Relaxed structures from a DFT study of the bcc Mo(110) / Pd3Si-terminated Fe2P-type Pd2Si(0001) junction

They can include metastable forms and reference structures, such as a clean host or a free molecule. Learned potentials proposed many of the starting structures, and made any amorphous part.

The stack (Mo105Pd88Si42), relaxed in r2SCAN under constraints:
235
Lattice="12.9192 0 0 6.219 11.3205 0 0 0 36" pbc="T T F"
Mo 9.068 0.27 6.5
Mo 1.367 0.809 6.5
Mo 6.585 1.348 6.5
Mo 11.802 1.887 6.5
Mo 4.101 2.426 6.5
Mo 9.319 2.965 6.5
Mo 14.537 3.504 6.5
Mo 6.835 4.043 6.5
Mo 12.053 4.582 6.5
Mo 4.351 5.121 6.5
Mo 9.569 5.66 6.5
Mo 14.787 6.199 6.5
Mo 7.085 6.738 6.5
Mo 12.303 7.277 6.5
Mo 4.602 7.817 6.5
Mo 9.819 8.356 6.5
Mo 15.037 8.895 6.5
Mo 7.336 9.434 6.5
Mo 12.553 9.973 6.5
Mo 17.771 10.512 6.5
Mo 10.07 11.051 6.5
Mo 0 0 8.74
Mo 5.218 0.539 8.74
Mo 10.435 1.078 8.74
Mo 2.734 1.617 8.74
Mo 7.952 2.156 8.74
Mo 13.17 2.695 8.74
Mo 5.468 3.234 8.74
Mo 10.686 3.773 8.74
Mo 2.984 4.313 8.74
Mo 8.202 4.852 8.74
Mo 13.42 5.391 8.74
Mo 5.718 5.93 8.74
Mo 10.936 6.469 8.74
Mo 16.154 7.008 8.74
Mo 8.452 7.547 8.74
Mo 13.67 8.086 8.74
Mo 5.969 8.625 8.74
Mo 11.186 9.164 8.74
Mo 16.404 9.703 8.74
Mo 8.703 10.242 8.74
Mo 13.92 10.781 8.74
Mo 9.061 0.276 10.982
Mo 1.372 0.814 10.978
Mo 6.575 1.362 11
Mo 11.804 1.886 10.975
Mo 4.098 2.435 10.996
Mo 9.312 2.968 10.97
Mo 14.54 3.503 10.984
Mo 6.828 4.044 10.991
Mo 12.06 4.577 10.978
Mo 4.355 5.106 11.002
Mo 9.564 5.658 10.965
Mo 14.794 6.187 10.989
Mo 7.081 6.737 10.976
Mo 12.303 7.272 10.968
Mo 4.6 7.803 10.982
Mo 9.817 8.359 10.975
Mo 15.038 8.894 10.976
Mo 7.333 9.432 10.97
Mo 12.547 9.985 10.984
Mo 17.777 10.512 10.966
Mo 10.067 11.066 10.972
Mo 10.432 1.084 13.175
Mo 2.74 1.64 13.236
Mo 7.931 2.178 13.249
Mo 13.179 2.697 13.214
Mo 10.689 3.78 13.193
Mo 8.176 4.855 13.207
Mo 13.43 5.377 13.23
Mo 5.723 5.922 13.243
Mo 10.938 6.461 13.19
Mo 16.163 6.984 13.226
Mo 8.455 7.556 13.182
Mo 13.669 8.073 13.19
Mo 5.972 8.62 13.209
Mo 11.182 9.187 13.171
Mo 16.409 9.697 13.19
Mo 8.692 10.253 13.211
Mo 13.908 10.805 13.234
Mo 6.229 11.316 13.207
Mo 5.21 0.578 13.251
Mo 5.467 3.238 13.341
Mo 2.989 4.306 13.266
Mo 9.47 5.663 15.327
Mo 15.038 8.877 15.315
Mo 9.14 0.331 15.387
Mo 1.381 0.863 15.442
Mo 11.817 1.866 15.374
Mo 9.284 2.997 15.355
Mo 7.059 6.761 15.39
Mo 12.252 7.276 15.365
Mo 4.597 7.797 15.445
Mo 9.847 8.392 15.39
Mo 7.35 9.385 15.448
Mo 12.474 9.966 15.379
Mo 17.81 10.526 15.377
Mo 10.048 11.099 15.384
Mo 14.553 3.49 15.462
Mo 12.08 4.549 15.486
Mo 14.755 6.156 15.502
Mo 6.616 1.323 15.607
Mo 4.168 2.467 15.624
Mo 4.306 5.167 15.551
Mo 6.83 4.031 15.651
Si 10.812 6.116 17.314
Si 13.589 8.306 17.275
Si 16.309 9.828 17.281
Si 10.805 3.32 17.402
Si 8.959 10.009 17.498
Pd 14.08 10.589 17.509
Pd 8.608 7.495 17.616
Pd 6.739 11.033 17.573
Pd 8.551 1.939 17.728
Pd 13.156 2.679 17.672
Pd 11.381 11.082 17.701
Pd 10.952 0.725 17.811
Pd 2.82 1.286 17.828
Pd 13.162 6.047 17.794
Pd 6.173 6.171 17.783
Pd 15.793 7.425 17.792
Pd 5.412 8.783 17.774
Si 4.864 4.257 17.893
Pd 2.506 4.418 17.875
Pd 8.802 4.673 17.876
Pd 11.284 8.389 17.978
Pd 5.959 2.25 18.055
Si 1.684 2.607 19.739
Pd 10.555 2.876 19.732
Pd 10.514 6.035 19.727
Si 8.013 6.327 19.74
Pd 13.643 8.496 19.718
Pd 7.282 8.673 19.742
Pd 16.296 10.02 19.693
Pd 6.624 4.343 19.819
Pd 4.107 5.878 19.807
Pd 9.777 10.057 19.786
Pd 7.352 0.327 19.855
Si 4.979 0.737 19.919
Pd 4.009 2.948 19.875
Pd 13.06 4.375 19.871
Si 14.641 6.206 19.868
Pd 1.018 0.355 20.042
Si 4.934 8.1 20.029
Si 11.567 0.621 20.114
Si 8.165 2.55 20.055
Si 11.3 8.209 20.388
Si 14.529 10.062 21.437
Pd 9.566 0.936 21.536
Si 11.352 4.434 21.505
Pd 8.874 4.5 21.497
Pd 6.285 6.602 21.535
Pd 15.797 7.841 21.498
Pd 5.518 9.976 21.55
Pd 6.196 2.181 21.625
Pd 12.668 2.229 21.633
Si 4.933 4.428 21.567
Pd 15.302 4.441 21.613
Pd 12.71 6.581 21.555
Pd 9.213 7.76 21.577
Si 8.078 10.038 21.563
Pd 11.979 10.161 21.584
Pd 3.243 0.907 21.667
Pd 0.94 0.262 23.274
Pd 7.432 0.26 23.298
Si 8.176 2.546 23.347
Si 1.727 2.552 23.306
Pd 4.098 2.958 23.341
Pd 10.528 2.95 23.29
Pd 6.655 4.422 23.31
Pd 13.081 4.433 23.325
Pd 10.526 5.934 23.297
Pd 4.073 5.956 23.3
Pd 7.201 8.591 23.338
Pd 13.685 8.601 23.265
Pd 9.763 10.024 23.322
Pd 16.206 10.08 23.275
Si 5.027 0.664 23.419
Si 11.467 0.675 23.381
Si 8.13 6.315 23.406
Si 14.599 6.322 23.354
Si 4.83 8.216 23.389
Si 11.327 8.19 23.419
Pd 3.083 0.974 25.053
Pd 9.542 0.974 25.053
Pd 6.253 2.202 25.053
Pd 12.712 2.202 25.053
Si 4.93 4.437 25.053
Pd 8.856 4.389 25.053
Si 11.389 4.437 25.053
Pd 15.315 4.389 25.053
Pd 6.192 6.634 25.053
Pd 12.652 6.634 25.053
Pd 9.362 7.862 25.053
Pd 15.822 7.862 25.053
Pd 11.965 10.049 25.053
Pd 18.425 10.049 25.053
Si 8.039 10.097 25.053
Si 14.499 10.097 25.053
Pd 0.933 0.276 26.793
Pd 7.393 0.276 26.793
Si 5.014 0.671 26.793
Si 11.473 0.671 26.793
Si 1.732 2.55 26.793
Si 8.191 2.55 26.793
Pd 4.11 2.931 26.793
Pd 10.569 2.931 26.793
Pd 6.645 4.431 26.793
Pd 13.104 4.431 26.793
Pd 4.043 5.936 26.793
Pd 10.502 5.936 26.793
Si 8.123 6.331 26.793
Si 14.583 6.331 26.793
Si 4.841 8.211 26.793
Si 11.301 8.211 26.793
Pd 7.219 8.592 26.793
Pd 13.679 8.592 26.793
Pd 9.754 10.091 26.793
Pd 16.214 10.091 26.793
Pd 3.083 0.974 28.533
Pd 9.542 0.974 28.533
Pd 6.253 2.202 28.533
Pd 12.712 2.202 28.533
Si 4.93 4.437 28.533
Pd 8.856 4.389 28.533
Si 11.389 4.437 28.533
Pd 15.315 4.389 28.533
Pd 6.192 6.634 28.533
Pd 12.652 6.634 28.533
Pd 9.362 7.862 28.533
Pd 15.822 7.862 28.533
Pd 11.965 10.049 28.533
Pd 18.425 10.049 28.533
Si 8.039 10.097 28.533
Si 14.499 10.097 28.533

The stack (Mo105Pd88Si42), relaxed in r2SCAN under constraints:
235
Lattice="12.9192 0 0 6.219 11.3205 0 0 0 36" pbc="T T F"
Mo 9.068 0.27 6.5
Mo 1.367 0.809 6.5
Mo 6.585 1.348 6.5
Mo 11.802 1.887 6.5
Mo 4.101 2.426 6.5
Mo 9.319 2.965 6.5
Mo 14.537 3.504 6.5
Mo 6.835 4.043 6.5
Mo 12.053 4.582 6.5
Mo 4.351 5.121 6.5
Mo 9.569 5.66 6.5
Mo 14.787 6.199 6.5
Mo 7.085 6.738 6.5
Mo 12.303 7.277 6.5
Mo 4.602 7.817 6.5
Mo 9.819 8.356 6.5
Mo 15.037 8.895 6.5
Mo 7.336 9.434 6.5
Mo 12.553 9.973 6.5
Mo 17.771 10.512 6.5
Mo 10.07 11.051 6.5
Mo 0 0 8.74
Mo 5.218 0.539 8.74
Mo 10.435 1.078 8.74
Mo 2.734 1.617 8.74
Mo 7.952 2.156 8.74
Mo 13.17 2.695 8.74
Mo 5.468 3.234 8.74
Mo 10.686 3.773 8.74
Mo 2.984 4.313 8.74
Mo 8.202 4.852 8.74
Mo 13.42 5.391 8.74
Mo 5.718 5.93 8.74
Mo 10.936 6.469 8.74
Mo 16.154 7.008 8.74
Mo 8.452 7.547 8.74
Mo 13.67 8.086 8.74
Mo 5.969 8.625 8.74
Mo 11.186 9.164 8.74
Mo 16.404 9.703 8.74
Mo 8.703 10.242 8.74
Mo 13.92 10.781 8.74
Mo 9.059 0.273 10.976
Mo 1.369 0.816 10.976
Mo 6.58 1.353 10.989
Mo 11.8 1.893 10.973
Mo 4.1 2.433 10.981
Mo 9.315 2.969 10.978
Mo 14.54 3.505 10.986
Mo 6.836 4.045 10.984
Mo 12.061 4.578 10.99
Mo 4.353 5.115 10.984
Mo 9.576 5.658 10.978
Mo 14.789 6.19 10.991
Mo 7.091 6.733 10.974
Mo 12.304 7.275 10.987
Mo 4.604 7.805 10.975
Mo 9.825 8.358 10.986
Mo 15.033 8.888 10.975
Mo 7.338 9.432 10.967
Mo 12.55 9.976 10.988
Mo 17.771 10.511 10.959
Mo 10.071 11.059 10.985
Mo 12.916 0.004 13.179
Mo 5.215 0.568 13.217
Mo 10.415 1.077 13.182
Mo 2.732 1.641 13.239
Mo 7.947 2.17 13.226
Mo 13.178 2.681 13.234
Mo 10.693 3.761 13.219
Mo 2.998 4.307 13.247
Mo 8.205 4.849 13.227
Mo 13.439 5.367 13.244
Mo 5.736 5.936 13.229
Mo 10.953 6.461 13.222
Mo 16.167 6.981 13.213
Mo 8.475 7.559 13.204
Mo 13.663 8.069 13.228
Mo 5.973 8.613 13.177
Mo 11.177 9.18 13.233
Mo 16.39 9.686 13.176
Mo 8.684 10.253 13.207
Mo 13.896 10.774 13.227
Mo 5.473 3.257 13.253
Mo 15.066 8.873 15.338
Mo 17.777 10.495 15.301
Mo 9.065 0.298 15.404
Mo 6.588 1.34 15.408
Mo 11.794 1.815 15.415
Mo 9.514 5.658 15.352
Mo 7.117 6.805 15.405
Mo 12.302 7.257 15.424
Mo 4.626 7.773 15.441
Mo 9.836 8.39 15.444
Mo 7.311 9.43 15.363
Mo 10.029 11.183 15.387
Mo 1.314 0.808 15.49
Mo 4.169 2.494 15.529
Mo 9.289 2.926 15.461
Mo 14.602 3.473 15.501
Mo 6.9 4.099 15.533
Mo 12.122 4.527 15.455
Mo 4.367 5.168 15.504
Mo 14.843 6.14 15.496
Mo 12.471 9.999 15.474
Si 10.925 5.991 17.339
Si 13.809 8.164 17.321
Si 16.427 9.871 17.293
Si 10.901 3.33 17.416
Si 10.591 10.004 17.481
Pd 12.578 0.185 17.631
Pd 6.003 5.992 17.634
Pd 8.329 10.155 17.616
Pd 14.087 10.507 17.57
Pd 2.701 1.588 17.676
Pd 7.538 2.334 17.743
Pd 13.19 2.857 17.671
Si 5.4 3.657 17.655
Pd 8.671 7.305 17.659
Pd 5.687 8.79 17.693
Pd 5.327 0.764 17.815
Pd 2.947 4.431 17.814
Pd 13.333 5.86 17.787
Pd 16.04 7.404 17.817
Pd 10.011 1.051 17.94
Pd 8.975 4.614 17.943
Pd 11.591 8.1 18.198
Pd 4.469 2.795 19.733
Pd 16.624 9.955 19.651
Pd 1.304 0.23 19.834
Si 2.067 2.483 19.847
Pd 10.947 2.907 19.78
Pd 6.896 4.303 19.751
Pd 10.829 5.889 19.827
Si 14.974 6.138 19.825
Pd 13.995 8.412 19.784
Pd 7.529 8.568 19.797
Pd 7.767 0.31 19.938
Si 11.858 0.631 19.888
Si 8.583 2.525 19.931
Pd 4.389 5.805 19.881
Si 8.346 6.239 19.859
Si 5.221 8.026 19.945
Pd 10.237 9.98 19.9
Pd 13.484 4.286 19.952
Si 5.416 0.615 20.236
Si 11.649 8.058 20.602
Pd 10.067 0.837 21.531
Pd 9.169 4.317 21.545
Pd 6.568 6.543 21.55
Pd 16.189 7.805 21.547
Pd 5.809 10.026 21.543
Si 8.334 10.031 21.515
Si 14.944 9.999 21.471
Pd 3.378 0.931 21.583
Pd 13.017 2.07 21.617
Pd 2.778 4.244 21.615
Si 5.278 4.328 21.554
Si 11.728 4.338 21.566
Pd 13.126 6.467 21.612
Pd 9.489 7.681 21.59
Pd 12.416 10.05 21.648
Pd 6.651 2.202 21.657
Pd 1.288 0.178 23.325
Pd 7.814 0.217 23.302
Pd 4.473 2.845 23.347
Pd 10.901 2.874 23.325
Pd 13.45 4.329 23.338
Pd 6.988 4.383 23.346
Pd 4.412 5.861 23.305
Pd 10.861 5.869 23.294
Pd 7.525 8.55 23.325
Pd 14.052 8.517 23.307
Pd 10.103 9.993 23.261
Pd 16.554 10.008 23.325
Si 5.388 0.592 23.402
Si 11.825 0.592 23.404
Si 2.084 2.462 23.37
Si 8.544 2.501 23.401
Si 14.965 6.235 23.384
Si 8.459 6.266 23.43
Si 5.171 8.139 23.369
Si 11.673 8.132 23.464
Pd 3.435 0.904 25.068
Pd 9.894 0.904 25.068
Pd 6.605 2.132 25.068
Pd 13.064 2.132 25.068
Pd 2.748 4.319 25.068
Pd 9.208 4.319 25.068
Si 5.282 4.367 25.068
Si 11.742 4.367 25.068
Pd 6.544 6.564 25.068
Pd 13.004 6.564 25.068
Pd 9.714 7.792 25.068
Pd 16.174 7.792 25.068
Pd 5.858 9.979 25.068
Si 8.391 10.027 25.068
Pd 12.317 9.979 25.068
Si 14.851 10.027 25.068
Pd 1.285 0.206 26.808
Pd 7.745 0.206 26.808
Si 5.366 0.601 26.808
Si 11.826 0.601 26.808
Si 2.084 2.481 26.808
Si 8.544 2.481 26.808
Pd 4.462 2.862 26.808
Pd 10.922 2.862 26.808
Pd 6.997 4.361 26.808
Pd 13.456 4.361 26.808
Pd 4.395 5.866 26.808
Pd 10.854 5.866 26.808
Si 8.475 6.261 26.808
Si 14.935 6.261 26.808
Si 5.193 8.141 26.808
Si 11.653 8.141 26.808
Pd 7.571 8.522 26.808
Pd 14.031 8.522 26.808
Pd 10.106 10.021 26.808
Pd 16.566 10.021 26.808
Pd 3.435 0.904 28.547
Pd 9.894 0.904 28.547
Pd 6.605 2.132 28.547
Pd 13.064 2.132 28.547
Pd 2.748 4.319 28.547
Pd 9.208 4.319 28.547
Si 5.282 4.367 28.547
Si 11.742 4.367 28.547
Pd 6.544 6.564 28.547
Pd 13.004 6.564 28.547
Pd 9.714 7.792 28.547
Pd 16.174 7.792 28.547
Pd 5.858 9.979 28.547
Si 8.391 10.027 28.547
Pd 12.317 9.979 28.547
Si 14.851 10.027 28.547

The stack (Mo105Pd88Si42), relaxed in r2SCAN under constraints:
235
Lattice="12.9192 0 0 6.219 11.3205 0 0 0 36" pbc="T T F"
Mo 9.068 0.27 6.5
Mo 1.367 0.809 6.5
Mo 6.585 1.348 6.5
Mo 11.802 1.887 6.5
Mo 4.101 2.426 6.5
Mo 9.319 2.965 6.5
Mo 14.537 3.504 6.5
Mo 6.835 4.043 6.5
Mo 12.053 4.582 6.5
Mo 4.351 5.121 6.5
Mo 9.569 5.66 6.5
Mo 14.787 6.199 6.5
Mo 7.085 6.738 6.5
Mo 12.303 7.277 6.5
Mo 4.602 7.817 6.5
Mo 9.819 8.356 6.5
Mo 15.037 8.895 6.5
Mo 7.336 9.434 6.5
Mo 12.553 9.973 6.5
Mo 17.771 10.512 6.5
Mo 10.07 11.051 6.5
Mo 0 0 8.74
Mo 5.218 0.539 8.74
Mo 10.435 1.078 8.74
Mo 2.734 1.617 8.74
Mo 7.952 2.156 8.74
Mo 13.17 2.695 8.74
Mo 5.468 3.234 8.74
Mo 10.686 3.773 8.74
Mo 2.984 4.313 8.74
Mo 8.202 4.852 8.74
Mo 13.42 5.391 8.74
Mo 5.718 5.93 8.74
Mo 10.936 6.469 8.74
Mo 16.154 7.008 8.74
Mo 8.452 7.547 8.74
Mo 13.67 8.086 8.74
Mo 5.969 8.625 8.74
Mo 11.186 9.164 8.74
Mo 16.404 9.703 8.74
Mo 8.703 10.242 8.74
Mo 13.92 10.781 8.74
Mo 9.066 0.267 10.984
Mo 1.369 0.814 10.986
Mo 6.581 1.349 10.987
Mo 11.804 1.88 10.977
Mo 4.098 2.43 10.981
Mo 9.32 2.959 10.971
Mo 14.542 3.495 10.986
Mo 6.836 4.043 10.976
Mo 12.059 4.576 10.978
Mo 4.352 5.12 10.982
Mo 9.571 5.657 10.965
Mo 14.794 6.192 10.981
Mo 7.086 6.742 10.975
Mo 12.307 7.277 10.977
Mo 4.602 7.822 10.986
Mo 9.817 8.364 10.986
Mo 15.036 8.894 10.979
Mo 7.333 9.442 10.979
Mo 12.549 9.978 10.982
Mo 17.77 10.516 10.974
Mo 10.065 11.061 10.995
Mo 12.897 0.012 13.225
Mo 5.21 0.567 13.221
Mo 10.423 1.071 13.209
Mo 7.944 2.164 13.218
Mo 13.181 2.68 13.231
Mo 5.481 3.242 13.242
Mo 10.701 3.74 13.193
Mo 2.997 4.301 13.247
Mo 8.218 4.842 13.195
Mo 13.458 5.351 13.207
Mo 5.725 5.931 13.206
Mo 10.95 6.46 13.2
Mo 16.16 7.001 13.228
Mo 8.478 7.57 13.197
Mo 13.665 8.075 13.213
Mo 5.949 8.631 13.197
Mo 11.156 9.174 13.229
Mo 16.387 9.691 13.239
Mo 8.689 10.26 13.235
Mo 13.897 10.78 13.236
Mo 2.732 1.643 13.259
Mo 9.613 5.627 15.299
Mo 7.09 6.706 15.318
Mo 12.331 7.22 15.292
Mo 9.058 0.318 15.425
Mo 9.303 2.911 15.415
Mo 12.128 4.515 15.396
Mo 4.405 5.161 15.442
Mo 14.965 8.837 15.429
Mo 7.244 9.397 15.364
Mo 12.507 9.975 15.403
Mo 10.065 11.142 15.426
Mo 1.347 0.846 15.465
Mo 6.605 1.368 15.461
Mo 11.757 1.891 15.488
Mo 4.17 2.48 15.518
Mo 6.901 4.065 15.513
Mo 14.874 6.187 15.45
Mo 4.607 7.802 15.506
Mo 9.784 8.366 15.504
Mo 17.714 10.517 15.461
Mo 14.573 3.5 15.553
Si 11.126 6.093 17.324
Si 16.171 9.723 17.436
Si 12.959 0.084 17.489
Pd 10.63 3.751 17.519
Si 7.682 7.794 17.455
Si 10.92 9.895 17.493
Pd 13.984 10.65 17.531
Si 5.547 3.554 17.647
Pd 13.451 5.591 17.586
Pd 5.728 6.105 17.637
Pd 8.484 10.173 17.579
Pd 2.8 1.638 17.704
Pd 7.892 2.443 17.732
Pd 8.452 5.484 17.716
Pd 12.594 8.257 17.724
Pd 13.135 2.46 17.813
Pd 3.171 4.417 17.757
Pd 15.886 7.32 17.791
Pd 5.395 0.82 17.892
Pd 10.593 0.773 17.853
Pd 5.616 9.067 17.886
Pd 9.905 7.819 18.406
Pd 1.227 0.245 19.73
Pd 6.983 4.302 19.724
Si 14.935 6.185 19.741
Pd 4.561 2.823 19.763
Pd 10.985 5.753 19.809
Pd 14.201 8.525 19.825
Pd 16.636 9.969 19.809
Si 2.154 2.484 19.863
Pd 11.016 2.789 19.94
Pd 13.549 4.267 19.889
Pd 7.555 8.478 19.854
Pd 10.27 10.17 19.874
Pd 7.842 0.296 19.956
Si 8.666 2.527 19.994
Pd 4.358 5.815 19.952
Si 11.823 0.59 20.08
Si 8.544 6.17 20.078
Si 5.209 8.027 20.127
Si 11.829 8.103 20.136
Si 5.506 0.649 20.316
Pd 9.786 7.797 21.507
Si 8.418 10.076 21.491
Pd 3.339 1.001 21.566
Pd 2.814 4.15 21.638
Si 5.343 4.311 21.564
Pd 9.251 4.32 21.595
Si 11.852 4.331 21.579
Pd 6.613 6.486 21.574
Pd 13.167 6.517 21.559
Pd 12.445 9.942 21.612
Pd 5.912 10.025 21.604
Si 14.951 9.993 21.58
Pd 9.972 0.863 21.687
Pd 13.195 2.09 21.655
Pd 6.757 2.211 21.676
Pd 16.211 7.764 21.663
Pd 11.001 2.866 23.344
Pd 4.472 5.825 23.328
Pd 10.938 5.864 23.306
Pd 7.648 8.508 23.287
Pd 10.162 10.022 23.277
Pd 1.363 0.154 23.374
Pd 7.815 0.18 23.355
Si 5.442 0.574 23.445
Si 11.903 0.584 23.414
Si 2.159 2.454 23.434
Pd 4.562 2.822 23.363
Pd 7.066 4.37 23.378
Pd 13.522 4.35 23.361
Si 15.017 6.232 23.393
Si 8.556 6.258 23.412
Si 5.266 8.106 23.401
Si 11.714 8.133 23.42
Pd 14.092 8.504 23.363
Pd 16.64 9.988 23.367
Si 8.625 2.467 23.458
Pd 3.506 0.888 25.092
Pd 9.966 0.888 25.092
Pd 6.677 2.117 25.092
Pd 13.136 2.117 25.092
Pd 2.82 4.303 25.092
Pd 9.28 4.303 25.092
Si 5.354 4.352 25.092
Si 11.813 4.352 25.092
Pd 6.616 6.549 25.092
Pd 13.075 6.549 25.092
Pd 9.786 7.777 25.092
Pd 16.246 7.777 25.092
Pd 5.929 9.963 25.092
Si 8.463 10.012 25.092
Pd 12.389 9.963 25.092
Si 14.923 10.012 25.092
Pd 1.357 0.19 26.831
Pd 7.817 0.19 26.831
Si 5.438 0.585 26.831
Si 11.897 0.585 26.831
Si 2.156 2.465 26.831
Si 8.615 2.465 26.831
Pd 4.534 2.846 26.831
Pd 10.993 2.846 26.831
Pd 7.068 4.345 26.831
Pd 13.528 4.345 26.831
Pd 4.466 5.851 26.831
Pd 10.926 5.851 26.831
Si 8.547 6.246 26.831
Si 15.007 6.246 26.831
Si 5.265 8.125 26.831
Si 11.725 8.125 26.831
Pd 7.643 8.506 26.831
Pd 14.103 8.506 26.831
Pd 10.178 10.006 26.831
Pd 16.638 10.006 26.831
Pd 3.506 0.888 28.571
Pd 9.966 0.888 28.571
Pd 6.677 2.117 28.571
Pd 13.136 2.117 28.571
Pd 2.82 4.303 28.571
Pd 9.28 4.303 28.571
Si 5.354 4.352 28.571
Si 11.813 4.352 28.571
Pd 6.616 6.549 28.571
Pd 13.075 6.549 28.571
Pd 9.786 7.777 28.571
Pd 16.246 7.777 28.571
Pd 5.929 9.963 28.571
Si 8.463 10.012 28.571
Pd 12.389 9.963 28.571
Si 14.923 10.012 28.571
